Relaxed structures from a DFT study of these cases:
- a single W adatom on Ru(0001)
- a 2-atom W cluster on Ru(0001)
- a 3-atom W cluster on Ru(0001)
- a 4-atom W cluster on Ru(0001)
- a 5-atom W cluster on Ru(0001)
- a 6-atom W cluster on Ru(0001)

They can include metastable forms and reference structures, such as a clean host or a free molecule. Learned potentials proposed many of the starting structures, and made any amorphous part.

A slab (Ru64W4), relaxed in PBEsol with the first 32 atoms held:
68
Lattice="10.7644 0 0 5.3822 9.3222 0 0 0 24.8492" pbc="T T F"
Ru 0 0 1.996
Ru 2.692 0 1.996
Ru 5.382 0 1.996
Ru 8.073 0 1.996
Ru 1.345 2.33 1.996
Ru 4.037 2.33 1.996
Ru 6.728 2.33 1.996
Ru 9.419 2.33 1.996
Ru 2.692 4.662 1.996
Ru 5.382 4.662 1.996
Ru 8.073 4.662 1.996
Ru 10.764 4.662 1.996
Ru 4.037 6.992 1.996
Ru 6.728 6.992 1.996
Ru 9.419 6.992 1.996
Ru 12.11 6.992 1.996
Ru 2.692 1.554 4.119
Ru 5.382 1.554 4.119
Ru 8.073 1.554 4.119
Ru 10.764 1.554 4.119
Ru 4.037 3.884 4.119
Ru 6.728 3.884 4.119
Ru 9.419 3.884 4.119
Ru 12.11 3.884 4.119
Ru 5.382 6.215 4.119
Ru 8.073 6.215 4.119
Ru 10.764 6.215 4.119
Ru 13.456 6.215 4.119
Ru 6.728 8.546 4.119
Ru 9.419 8.546 4.119
Ru 12.11 8.546 4.119
Ru 14.801 8.546 4.119
Ru 0.004 0.006 6.231
Ru 2.69 -0.001 6.208
Ru 4.029 2.337 6.194
Ru 6.746 2.341 6.206
Ru 9.412 2.342 6.242
Ru 12.109 2.332 6.232
Ru 8.079 4.65 6.242
Ru 2.686 4.654 6.235
Ru 5.378 4.657 6.229
Ru 10.767 4.663 6.249
Ru 4.036 6.992 6.235
Ru 6.735 6.992 6.231
Ru 9.42 6.99 6.232
Ru 12.101 6.991 6.235
Ru 10.766 9.313 6.194
Ru 13.45 9.32 6.23
Ru 5.359 1.541 8.314
Ru 10.764 1.554 8.309
Ru 9.435 3.894 8.313
Ru 12.102 3.887 8.297
Ru 5.381 6.219 8.298
Ru 8.073 6.214 8.309
Ru 10.763 6.206 8.298
Ru 13.452 6.213 8.29
Ru 6.671 8.513 8.347
Ru 14.804 8.543 8.299
Ru 8.146 1.503 8.396
Ru 2.679 1.594 8.402
Ru 4.02 3.929 8.351
Ru 6.72 3.973 8.396
Ru 9.448 8.516 8.402
Ru 12.14 8.509 8.351
W 6.829 2.389 10.173
W 2.747 0.032 10.266
W 5.354 0.112 10.416
W 4.119 2.25 10.416

A slab (Ru64W4), relaxed in RPBE with the first 32 atoms held:
68
Lattice="10.9376 0 0 5.4688 9.4723 0 0 0 25.2491" pbc="T T F"
Ru 0 0 2.028
Ru 2.735 0 2.028
Ru 5.469 0 2.028
Ru 8.203 0 2.028
Ru 1.367 2.368 2.028
Ru 4.102 2.368 2.028
Ru 6.837 2.368 2.028
Ru 9.57 2.368 2.028
Ru 2.735 4.737 2.028
Ru 5.469 4.737 2.028
Ru 8.203 4.737 2.028
Ru 10.937 4.737 2.028
Ru 4.102 7.104 2.028
Ru 6.836 7.104 2.028
Ru 9.57 7.104 2.028
Ru 12.305 7.104 2.028
Ru 2.735 1.579 4.185
Ru 5.469 1.579 4.185
Ru 8.203 1.579 4.185
Ru 10.937 1.579 4.185
Ru 4.102 3.947 4.185
Ru 6.836 3.947 4.185
Ru 9.57 3.947 4.185
Ru 12.305 3.947 4.185
Ru 5.469 6.315 4.185
Ru 8.203 6.315 4.185
Ru 10.937 6.315 4.185
Ru 13.672 6.315 4.185
Ru 6.837 8.683 4.185
Ru 9.57 8.683 4.185
Ru 12.305 8.683 4.185
Ru 15.039 8.683 4.185
Ru 2.74 0.004 6.335
Ru 5.469 0 6.349
Ru 8.197 0.004 6.335
Ru 1.375 2.355 6.315
Ru 4.101 2.368 6.349
Ru 6.836 2.368 6.349
Ru 9.562 2.355 6.315
Ru 2.75 4.736 6.315
Ru 5.469 4.73 6.334
Ru 8.188 4.736 6.315
Ru 10.938 4.736 6.323
Ru 4.11 7.109 6.311
Ru 6.828 7.109 6.31
Ru 9.563 7.118 6.315
Ru 12.312 7.118 6.315
Ru 5.469 9.463 6.31
Ru 2.728 1.596 8.433
Ru 5.469 1.579 8.411
Ru 8.21 1.595 8.433
Ru 4.084 3.945 8.433
Ru 6.854 3.945 8.433
Ru 9.563 3.943 8.399
Ru 12.312 3.942 8.399
Ru 10.938 6.324 8.399
Ru 9.582 8.669 8.433
Ru 12.294 8.669 8.433
Ru 10.938 1.681 8.454
Ru 8.291 6.264 8.454
Ru 13.584 6.264 8.454
Ru 5.469 6.232 8.594
Ru 6.908 8.725 8.594
Ru 14.968 8.725 8.594
W 10.938 0.084 10.429
W 6.909 7.063 10.429
W 14.967 7.062 10.428
W 5.469 7.894 12.254

A slab (Ru64W4), relaxed in PBEsol with the first 32 atoms held:
68
Lattice="10.7644 0 0 5.3822 9.3222 0 0 0 24.8492" pbc="T T F"
Ru 0 0 1.996
Ru 2.692 0 1.996
Ru 5.382 0 1.996
Ru 8.073 0 1.996
Ru 1.345 2.33 1.996
Ru 4.037 2.33 1.996
Ru 6.728 2.33 1.996
Ru 9.419 2.33 1.996
Ru 2.692 4.662 1.996
Ru 5.382 4.662 1.996
Ru 8.073 4.662 1.996
Ru 10.764 4.662 1.996
Ru 4.037 6.992 1.996
Ru 6.728 6.992 1.996
Ru 9.419 6.992 1.996
Ru 12.11 6.992 1.996
Ru 2.692 1.554 4.119
Ru 5.382 1.554 4.119
Ru 8.073 1.554 4.119
Ru 10.764 1.554 4.119
Ru 4.037 3.884 4.119
Ru 6.728 3.884 4.119
Ru 9.419 3.884 4.119
Ru 12.11 3.884 4.119
Ru 5.382 6.215 4.119
Ru 8.073 6.215 4.119
Ru 10.764 6.215 4.119
Ru 13.456 6.215 4.119
Ru 6.728 8.546 4.119
Ru 9.419 8.546 4.119
Ru 12.11 8.546 4.119
Ru 14.801 8.546 4.119
Ru 2.697 0.004 6.236
Ru 5.382 -0.001 6.25
Ru 8.067 0.004 6.236
Ru 1.353 2.318 6.217
Ru 4.036 2.331 6.25
Ru 6.729 2.331 6.25
Ru 9.411 2.318 6.217
Ru 2.706 4.661 6.216
Ru 5.382 4.654 6.235
Ru 8.059 4.661 6.216
Ru 10.764 4.661 6.225
Ru 4.045 6.997 6.213
Ru 6.719 6.997 6.213
Ru 9.412 7.005 6.217
Ru 12.117 7.005 6.217
Ru 5.382 9.312 6.213
Ru 2.685 1.57 8.308
Ru 5.382 1.554 8.284
Ru 8.08 1.569 8.307
Ru 10.764 1.653 8.316
Ru 4.02 3.883 8.307
Ru 6.744 3.883 8.307
Ru 9.411 3.88 8.274
Ru 12.118 3.879 8.274
Ru 8.159 6.165 8.317
Ru 10.764 6.225 8.274
Ru 13.369 6.165 8.317
Ru 9.429 8.532 8.308
Ru 12.1 8.533 8.307
Ru 5.383 6.137 8.452
Ru 6.796 8.585 8.453
Ru 14.733 8.585 8.452
W 10.764 0.095 10.27
W 6.811 6.946 10.269
W 14.72 6.944 10.268
W 5.383 7.769 12.059

A slab (Ru64W5), relaxed in r2SCAN+rVV10 with the first 32 atoms held:
69
Lattice="10.7864 0 0 5.3932 9.3413 0 0 0 24.9" pbc="T T F"
Ru 0 0 2
Ru 2.697 0 2
Ru 5.393 0 2
Ru 8.09 0 2
Ru 1.348 2.335 2
Ru 4.045 2.335 2
Ru 6.742 2.335 2
Ru 9.438 2.335 2
Ru 2.697 4.671 2
Ru 5.393 4.671 2
Ru 8.09 4.671 2
Ru 10.786 4.671 2
Ru 4.045 7.006 2
Ru 6.742 7.006 2
Ru 9.438 7.006 2
Ru 12.135 7.006 2
Ru 2.697 1.557 4.127
Ru 5.393 1.557 4.127
Ru 8.09 1.557 4.127
Ru 10.786 1.557 4.127
Ru 4.045 3.892 4.127
Ru 6.742 3.892 4.127
Ru 9.438 3.892 4.127
Ru 12.135 3.892 4.127
Ru 5.393 6.228 4.127
Ru 8.09 6.228 4.127
Ru 10.786 6.228 4.127
Ru 13.483 6.228 4.127
Ru 6.742 8.563 4.127
Ru 9.438 8.563 4.127
Ru 12.135 8.563 4.127
Ru 14.831 8.563 4.127
Ru 0.014 0.009 6.246
Ru 2.688 0.003 6.226
Ru 8.088 0.012 6.23
Ru 4.043 2.338 6.212
Ru 6.752 2.333 6.215
Ru 12.131 2.338 6.234
Ru 5.395 4.669 6.228
Ru 8.092 4.667 6.249
Ru 13.483 4.676 6.236
Ru 6.758 6.999 6.237
Ru 9.443 6.996 6.241
Ru 14.823 6.997 6.235
Ru 10.792 9.324 6.213
Ru 9.434 2.344 6.256
Ru 10.79 4.67 6.258
Ru 12.125 7.009 6.263
Ru 10.784 1.559 8.313
Ru 9.457 3.903 8.315
Ru 12.14 3.894 8.309
Ru 8.092 6.219 8.327
Ru 10.784 6.228 8.318
Ru 13.484 6.235 8.322
Ru 14.837 8.569 8.299
Ru 8.127 1.548 8.375
Ru 2.679 1.617 8.418
Ru 5.399 1.551 8.358
Ru 4 3.906 8.432
Ru 6.814 3.864 8.435
Ru 5.395 6.33 8.373
Ru 6.702 8.54 8.372
Ru 9.446 8.514 8.379
Ru 12.201 8.531 8.38
W 5.421 4.682 10.206
W 2.828 0.146 10.313
W 10.78 9.203 10.359
W 6.596 2.182 10.47
W 4.166 2.349 10.558

A slab (Ru64W5), relaxed in r2SCAN+rVV10 with the first 32 atoms held:
69
Lattice="10.7864 0 0 5.3932 9.3413 0 0 0 24.9" pbc="T T F"
Ru 0 0 2
Ru 2.697 0 2
Ru 5.393 0 2
Ru 8.09 0 2
Ru 1.348 2.335 2
Ru 4.045 2.335 2
Ru 6.742 2.335 2
Ru 9.438 2.335 2
Ru 2.697 4.671 2
Ru 5.393 4.671 2
Ru 8.09 4.671 2
Ru 10.786 4.671 2
Ru 4.045 7.006 2
Ru 6.742 7.006 2
Ru 9.438 7.006 2
Ru 12.135 7.006 2
Ru 2.697 1.557 4.127
Ru 5.393 1.557 4.127
Ru 8.09 1.557 4.127
Ru 10.786 1.557 4.127
Ru 4.045 3.892 4.127
Ru 6.742 3.892 4.127
Ru 9.438 3.892 4.127
Ru 12.135 3.892 4.127
Ru 5.393 6.228 4.127
Ru 8.09 6.228 4.127
Ru 10.786 6.228 4.127
Ru 13.483 6.228 4.127
Ru 6.742 8.563 4.127
Ru 9.438 8.563 4.127
Ru 12.135 8.563 4.127
Ru 14.831 8.563 4.127
Ru 0 0.001 6.233
Ru 6.76 2.339 6.249
Ru 9.442 2.31 6.22
Ru 12.14 2.347 6.232
Ru 5.399 4.681 6.244
Ru 8.069 4.683 6.204
Ru 10.797 4.665 6.182
Ru 13.476 4.66 6.232
Ru 4.044 7.006 6.233
Ru 9.416 7.017 6.205
Ru 12.159 7.015 6.22
Ru 8.084 9.333 6.244
Ru 10.792 9.323 6.249
Ru 4.048 2.334 6.253
Ru 6.752 7 6.253
Ru 13.494 9.335 6.275
Ru 2.702 1.549 8.31
Ru 5.41 1.547 8.306
Ru 8.097 1.542 8.346
Ru 9.463 3.833 8.327
Ru 4.055 3.892 8.31
Ru 5.398 6.22 8.317
Ru 10.851 6.237 8.329
Ru 6.752 8.563 8.318
Ru 12.152 8.564 8.345
Ru 14.843 8.556 8.306
Ru 10.825 1.522 8.377
Ru 6.672 3.854 8.384
Ru 13.531 6.212 8.377
Ru 9.437 8.641 8.384
Ru 8.069 6.239 8.468
Ru 12.148 3.884 8.552
W 8.149 4.524 10.266
W 9.592 7.026 10.266
W 10.583 3.129 10.369
W 12.019 5.615 10.369
W 10.075 5.079 11.817

A slab (Ru64W5), relaxed in RPBE with the first 32 atoms held:
69
Lattice="10.9376 0 0 5.4688 9.4723 0 0 0 25.2491" pbc="T T F"
Ru 0 0 2.028
Ru 2.735 0 2.028
Ru 5.469 0 2.028
Ru 8.203 0 2.028
Ru 1.367 2.368 2.028
Ru 4.102 2.368 2.028
Ru 6.837 2.368 2.028
Ru 9.57 2.368 2.028
Ru 2.735 4.737 2.028
Ru 5.469 4.737 2.028
Ru 8.203 4.737 2.028
Ru 10.937 4.737 2.028
Ru 4.102 7.104 2.028
Ru 6.836 7.104 2.028
Ru 9.57 7.104 2.028
Ru 12.305 7.104 2.028
Ru 2.735 1.579 4.185
Ru 5.469 1.579 4.185
Ru 8.203 1.579 4.185
Ru 10.937 1.579 4.185
Ru 4.102 3.947 4.185
Ru 6.836 3.947 4.185
Ru 9.57 3.947 4.185
Ru 12.305 3.947 4.185
Ru 5.469 6.315 4.185
Ru 8.203 6.315 4.185
Ru 10.937 6.315 4.185
Ru 13.672 6.315 4.185
Ru 6.837 8.683 4.185
Ru 9.57 8.683 4.185
Ru 12.305 8.683 4.185
Ru 15.039 8.683 4.185
Ru 0.014 0.008 6.332
Ru 2.726 0.001 6.311
Ru 8.201 0.012 6.318
Ru 4.1 2.37 6.298
Ru 6.845 2.365 6.299
Ru 9.566 2.375 6.343
Ru 12.302 2.371 6.32
Ru 5.47 4.734 6.31
Ru 8.205 4.733 6.336
Ru 10.941 4.735 6.345
Ru 13.673 4.74 6.322
Ru 6.851 7.096 6.324
Ru 9.575 7.095 6.329
Ru 12.295 7.107 6.348
Ru 15.031 7.094 6.321
Ru 10.943 9.457 6.298
Ru 10.933 1.58 8.424
Ru 12.311 3.947 8.42
Ru 9.589 3.957 8.426
Ru 8.206 6.306 8.439
Ru 10.935 6.313 8.428
Ru 13.672 6.324 8.432
Ru 15.045 8.688 8.409
Ru 2.714 1.633 8.539
Ru 5.476 1.574 8.483
Ru 8.236 1.572 8.489
Ru 5.468 6.416 8.492
Ru 9.581 8.635 8.497
Ru 12.365 8.65 8.496
Ru 6.797 8.661 8.486
Ru 6.91 3.916 8.551
Ru 4.057 3.961 8.556
W 5.504 4.744 10.346
W 2.878 0.14 10.452
W 10.937 9.361 10.503
W 6.679 2.234 10.625
W 4.22 2.382 10.696

A slab (Ru64W5), relaxed in PBEsol with the first 32 atoms held:
69
Lattice="10.7644 0 0 5.3822 9.3222 0 0 0 24.8492" pbc="T T F"
Ru 0 0 1.996
Ru 2.692 0 1.996
Ru 5.382 0 1.996
Ru 8.073 0 1.996
Ru 1.345 2.33 1.996
Ru 4.037 2.33 1.996
Ru 6.728 2.33 1.996
Ru 9.419 2.33 1.996
Ru 2.692 4.662 1.996
Ru 5.382 4.662 1.996
Ru 8.073 4.662 1.996
Ru 10.764 4.662 1.996
Ru 4.037 6.992 1.996
Ru 6.728 6.992 1.996
Ru 9.419 6.992 1.996
Ru 12.11 6.992 1.996
Ru 2.692 1.554 4.119
Ru 5.382 1.554 4.119
Ru 8.073 1.554 4.119
Ru 10.764 1.554 4.119
Ru 4.037 3.884 4.119
Ru 6.728 3.884 4.119
Ru 9.419 3.884 4.119
Ru 12.11 3.884 4.119
Ru 5.382 6.215 4.119
Ru 8.073 6.215 4.119
Ru 10.764 6.215 4.119
Ru 13.456 6.215 4.119
Ru 6.728 8.546 4.119
Ru 9.419 8.546 4.119
Ru 12.11 8.546 4.119
Ru 14.801 8.546 4.119
Ru 0.012 0.007 6.235
Ru 2.682 0.001 6.214
Ru 8.074 0.01 6.222
Ru 4.036 2.332 6.2
Ru 6.735 2.328 6.203
Ru 9.416 2.336 6.245
Ru 12.105 2.333 6.222
Ru 5.383 4.66 6.214
Ru 8.076 4.66 6.237
Ru 10.768 4.66 6.247
Ru 13.456 4.667 6.225
Ru 6.743 6.984 6.228
Ru 9.422 6.982 6.231
Ru 12.103 6.993 6.249
Ru 14.794 6.984 6.224
Ru 10.77 9.308 6.202
Ru 5.386 1.549 8.343
Ru 10.76 1.555 8.301
Ru 9.437 3.894 8.3
Ru 12.113 3.886 8.294
Ru 8.075 6.206 8.316
Ru 10.762 6.214 8.303
Ru 13.456 6.221 8.309
Ru 14.807 8.55 8.287
Ru 8.106 1.547 8.361
Ru 2.672 1.61 8.391
Ru 3.993 3.896 8.409
Ru 6.796 3.858 8.405
Ru 5.382 6.305 8.355
Ru 6.693 8.525 8.358
Ru 9.43 8.5 8.358
Ru 12.169 8.515 8.361
W 5.408 4.669 10.2
W 2.813 0.134 10.288
W 10.764 9.209 10.342
W 6.591 2.206 10.447
W 4.145 2.344 10.527

A slab (Ru64W5), relaxed in RPBE with the first 32 atoms held:
69
Lattice="10.9376 0 0 5.4688 9.4723 0 0 0 25.2491" pbc="T T F"
Ru 0 0 2.028
Ru 2.735 0 2.028
Ru 5.469 0 2.028
Ru 8.203 0 2.028
Ru 1.367 2.368 2.028
Ru 4.102 2.368 2.028
Ru 6.837 2.368 2.028
Ru 9.57 2.368 2.028
Ru 2.735 4.737 2.028
Ru 5.469 4.737 2.028
Ru 8.203 4.737 2.028
Ru 10.937 4.737 2.028
Ru 4.102 7.104 2.028
Ru 6.836 7.104 2.028
Ru 9.57 7.104 2.028
Ru 12.305 7.104 2.028
Ru 2.735 1.579 4.185
Ru 5.469 1.579 4.185
Ru 8.203 1.579 4.185
Ru 10.937 1.579 4.185
Ru 4.102 3.947 4.185
Ru 6.836 3.947 4.185
Ru 9.57 3.947 4.185
Ru 12.305 3.947 4.185
Ru 5.469 6.315 4.185
Ru 8.203 6.315 4.185
Ru 10.937 6.315 4.185
Ru 13.672 6.315 4.185
Ru 6.837 8.683 4.185
Ru 9.57 8.683 4.185
Ru 12.305 8.683 4.185
Ru 15.039 8.683 4.185
Ru 10.937 0.001 6.32
Ru 9.574 2.343 6.305
Ru 4.104 2.367 6.338
Ru 6.854 2.373 6.335
Ru 12.31 2.381 6.318
Ru 5.474 4.746 6.33
Ru 8.181 4.749 6.288
Ru 10.947 4.731 6.266
Ru 13.664 4.725 6.318
Ru 6.847 7.098 6.34
Ru 9.548 7.117 6.289
Ru 12.329 7.114 6.305
Ru 15.038 7.105 6.32
Ru 8.197 9.463 6.331
Ru 10.943 9.454 6.335
Ru 13.683 9.466 6.362
Ru 2.741 1.569 8.422
Ru 5.484 1.57 8.417
Ru 4.114 3.946 8.422
Ru 9.595 3.885 8.443
Ru 5.471 6.308 8.429
Ru 11.004 6.325 8.444
Ru 6.844 8.685 8.429
Ru 15.051 8.676 8.419
Ru 8.211 1.563 8.458
Ru 10.976 1.551 8.496
Ru 6.77 3.91 8.504
Ru 13.716 6.296 8.496
Ru 12.322 8.684 8.458
Ru 9.569 8.759 8.504
Ru 8.18 6.328 8.59
Ru 12.319 3.939 8.681
W 8.276 4.595 10.404
W 9.729 7.111 10.404
W 10.728 3.187 10.514
W 12.174 5.69 10.514
W 10.216 5.152 11.995

A slab (Ru64W5), relaxed in PBEsol with the first 32 atoms held:
69
Lattice="10.7644 0 0 5.3822 9.3222 0 0 0 24.8492" pbc="T T F"
Ru 0 0 1.996
Ru 2.692 0 1.996
Ru 5.382 0 1.996
Ru 8.073 0 1.996
Ru 1.345 2.33 1.996
Ru 4.037 2.33 1.996
Ru 6.728 2.33 1.996
Ru 9.419 2.33 1.996
Ru 2.692 4.662 1.996
Ru 5.382 4.662 1.996
Ru 8.073 4.662 1.996
Ru 10.764 4.662 1.996
Ru 4.037 6.992 1.996
Ru 6.728 6.992 1.996
Ru 9.419 6.992 1.996
Ru 12.11 6.992 1.996
Ru 2.692 1.554 4.119
Ru 5.382 1.554 4.119
Ru 8.073 1.554 4.119
Ru 10.764 1.554 4.119
Ru 4.037 3.884 4.119
Ru 6.728 3.884 4.119
Ru 9.419 3.884 4.119
Ru 12.11 3.884 4.119
Ru 5.382 6.215 4.119
Ru 8.073 6.215 4.119
Ru 10.764 6.215 4.119
Ru 13.456 6.215 4.119
Ru 6.728 8.546 4.119
Ru 9.419 8.546 4.119
Ru 12.11 8.546 4.119
Ru 14.801 8.546 4.119
Ru 0 0 6.224
Ru 1.353 2.342 6.219
Ru 4.039 2.329 6.24
Ru 6.745 2.333 6.237
Ru 9.421 2.307 6.207
Ru 2.685 4.649 6.219
Ru 5.385 4.671 6.233
Ru 8.055 4.674 6.193
Ru 10.773 4.656 6.171
Ru 4.037 6.992 6.224
Ru 6.737 6.987 6.242
Ru 9.399 7.002 6.193
Ru 12.131 7.002 6.207
Ru 8.066 9.315 6.233
Ru 10.771 9.306 6.237
Ru 13.465 9.317 6.263
Ru 2.696 1.547 8.298
Ru 5.396 1.546 8.292
Ru 8.081 1.54 8.334
Ru 9.441 3.828 8.306
Ru 4.046 3.883 8.298
Ru 5.386 6.209 8.305
Ru 10.825 6.223 8.307
Ru 6.735 8.545 8.305
Ru 12.125 8.545 8.335
Ru 14.812 8.539 8.293
Ru 10.8 1.526 8.357
Ru 6.666 3.851 8.362
Ru 8.054 6.226 8.446
Ru 13.498 6.199 8.357
Ru 9.417 8.617 8.362
Ru 12.12 3.878 8.527
W 8.134 4.519 10.252
W 9.573 7.011 10.251
W 10.564 3.122 10.352
W 11.997 5.604 10.352
W 10.059 5.069 11.796

A slab (Ru64W6, net moment 1.1 μB), relaxed in r2SCAN+rVV10 with the first 32 atoms held:
70
Lattice="10.7864 0 0 5.3932 9.3413 0 0 0 24.9" pbc="T T F"
Ru 0 0 2
Ru 2.697 0 2
Ru 5.393 0 2
Ru 8.09 0 2
Ru 1.348 2.335 2
Ru 4.045 2.335 2
Ru 6.742 2.335 2
Ru 9.438 2.335 2
Ru 2.697 4.671 2
Ru 5.393 4.671 2
Ru 8.09 4.671 2
Ru 10.786 4.671 2
Ru 4.045 7.006 2
Ru 6.742 7.006 2
Ru 9.438 7.006 2
Ru 12.135 7.006 2
Ru 2.697 1.557 4.127
Ru 5.393 1.557 4.127
Ru 8.09 1.557 4.127
Ru 10.786 1.557 4.127
Ru 4.045 3.892 4.127
Ru 6.742 3.892 4.127
Ru 9.438 3.892 4.127
Ru 12.135 3.892 4.127
Ru 5.393 6.228 4.127
Ru 8.09 6.228 4.127
Ru 10.786 6.228 4.127
Ru 13.483 6.228 4.127
Ru 6.742 8.563 4.127
Ru 9.438 8.563 4.127
Ru 12.135 8.563 4.127
Ru 14.831 8.563 4.127
Ru 5.398 0.005 6.238
Ru 4.064 2.324 6.224
Ru 6.74 2.329 6.238
Ru 9.436 2.326 6.235
Ru 12.108 2.332 6.229
Ru 5.394 4.68 6.228
Ru 8.089 4.667 6.216
Ru 10.787 4.67 6.234
Ru 13.473 4.695 6.229
Ru 4.051 7.008 6.25
Ru 6.742 7.005 6.232
Ru 9.441 7.009 6.216
Ru 12.142 7.013 6.235
Ru 5.394 9.336 6.25
Ru 8.082 9.336 6.228
Ru 8.089 0 6.257
Ru 5.391 1.558 8.335
Ru 8.09 1.554 8.307
Ru 10.779 1.556 8.322
Ru 2.683 1.655 8.345
Ru 3.953 3.855 8.344
Ru 13.48 6.234 8.323
Ru 12.137 8.564 8.307
Ru 14.825 8.566 8.316
Ru 6.755 3.843 8.402
Ru 9.381 3.822 8.388
Ru 12.169 3.872 8.381
Ru 8.097 6.223 8.423
Ru 10.818 6.312 8.388
Ru 9.487 8.576 8.401
Ru 5.37 6.275 8.467
Ru 6.689 8.56 8.467
W 2.756 0.048 10.223
W 5.381 4.595 10.223
W 10.602 4.777 10.221
W 7.959 4.651 10.562
W 6.906 6.911 10.561
W 9.39 7.13 10.562

A slab (Ru64W6), relaxed in r2SCAN+rVV10 with the first 32 atoms held:
70
Lattice="10.7864 0 0 5.3932 9.3413 0 0 0 24.9" pbc="T T F"
Ru 0 0 2
Ru 2.697 0 2
Ru 5.393 0 2
Ru 8.09 0 2
Ru 1.348 2.335 2
Ru 4.045 2.335 2
Ru 6.742 2.335 2
Ru 9.438 2.335 2
Ru 2.697 4.671 2
Ru 5.393 4.671 2
Ru 8.09 4.671 2
Ru 10.786 4.671 2
Ru 4.045 7.006 2
Ru 6.742 7.006 2
Ru 9.438 7.006 2
Ru 12.135 7.006 2
Ru 2.697 1.557 4.127
Ru 5.393 1.557 4.127
Ru 8.09 1.557 4.127
Ru 10.786 1.557 4.127
Ru 4.045 3.892 4.127
Ru 6.742 3.892 4.127
Ru 9.438 3.892 4.127
Ru 12.135 3.892 4.127
Ru 5.393 6.228 4.127
Ru 8.09 6.228 4.127
Ru 10.786 6.228 4.127
Ru 13.483 6.228 4.127
Ru 6.742 8.563 4.127
Ru 9.438 8.563 4.127
Ru 12.135 8.563 4.127
Ru 14.831 8.563 4.127
Ru 2.694 0.002 6.233
Ru 5.382 0.021 6.23
Ru 8.084 0.014 6.22
Ru 1.353 2.338 6.219
Ru 4.051 2.339 6.247
Ru 9.433 2.339 6.239
Ru 2.715 4.663 6.227
Ru 10.765 4.66 6.226
Ru 4.05 6.998 6.226
Ru 6.743 6.993 6.238
Ru 9.419 7.019 6.239
Ru 12.143 7.004 6.222
Ru 16.177 9.34 6.233
Ru 6.749 2.339 6.259
Ru 5.392 4.677 6.258
Ru 8.089 4.656 6.266
Ru 5.4 1.555 8.342
Ru 4.038 3.897 8.318
Ru 6.723 3.914 8.317
Ru 12.139 4.014 8.294
Ru 8.101 6.222 8.318
Ru 10.769 6.24 8.292
Ru 13.482 6.219 8.297
Ru 5.38 6.257 8.315
Ru 12.04 8.51 8.349
Ru 10.769 1.542 8.416
Ru 2.745 1.614 8.411
Ru 9.451 3.912 8.393
Ru 6.726 8.479 8.402
Ru 9.479 8.543 8.41
Ru 14.777 8.518 8.369
Ru 8.075 1.653 8.477
W 7.942 0.067 10.234
W 2.622 0.098 10.296
W 12.137 2.625 10.288
W 16.037 9.123 10.439
W 9.617 2.048 10.654
W 1.005 1.093 12.14

A slab (Ru64W6), relaxed in RPBE with the first 32 atoms held:
70
Lattice="10.9376 0 0 5.4688 9.4723 0 0 0 25.2491" pbc="T T F"
Ru 0 0 2.028
Ru 2.735 0 2.028
Ru 5.469 0 2.028
Ru 8.203 0 2.028
Ru 1.367 2.368 2.028
Ru 4.102 2.368 2.028
Ru 6.837 2.368 2.028
Ru 9.57 2.368 2.028
Ru 2.735 4.737 2.028
Ru 5.469 4.737 2.028
Ru 8.203 4.737 2.028
Ru 10.937 4.737 2.028
Ru 4.102 7.104 2.028
Ru 6.836 7.104 2.028
Ru 9.57 7.104 2.028
Ru 12.305 7.104 2.028
Ru 2.735 1.579 4.185
Ru 5.469 1.579 4.185
Ru 8.203 1.579 4.185
Ru 10.937 1.579 4.185
Ru 4.102 3.947 4.185
Ru 6.836 3.947 4.185
Ru 9.57 3.947 4.185
Ru 12.305 3.947 4.185
Ru 5.469 6.315 4.185
Ru 8.203 6.315 4.185
Ru 10.937 6.315 4.185
Ru 13.672 6.315 4.185
Ru 6.837 8.683 4.185
Ru 9.57 8.683 4.185
Ru 12.305 8.683 4.185
Ru 15.039 8.683 4.185
Ru 5.473 0.005 6.325
Ru 8.203 0 6.344
Ru 4.121 2.357 6.31
Ru 6.834 2.362 6.325
Ru 9.568 2.36 6.323
Ru 12.279 2.365 6.317
Ru 5.47 4.745 6.312
Ru 8.204 4.733 6.301
Ru 10.94 4.735 6.318
Ru 13.662 4.76 6.317
Ru 4.107 7.106 6.336
Ru 6.838 7.103 6.313
Ru 9.573 7.106 6.301
Ru 12.311 7.11 6.323
Ru 5.47 9.467 6.336
Ru 8.196 9.467 6.312
Ru 5.468 1.579 8.445
Ru 8.204 1.577 8.417
Ru 10.93 1.578 8.434
Ru 13.669 6.322 8.434
Ru 12.307 8.683 8.417
Ru 15.034 8.686 8.428
Ru 2.723 1.678 8.464
Ru 4.01 3.908 8.464
Ru 6.852 3.896 8.523
Ru 9.516 3.883 8.511
Ru 12.34 3.927 8.489
Ru 8.21 6.311 8.535
Ru 10.966 6.393 8.511
Ru 9.623 8.695 8.523
Ru 5.447 6.368 8.585
Ru 6.779 8.676 8.584
W 2.783 0.039 10.351
W 5.461 4.673 10.351
W 10.745 4.847 10.38
W 8.096 4.732 10.703
W 7.015 7.001 10.713
W 9.521 7.2 10.702
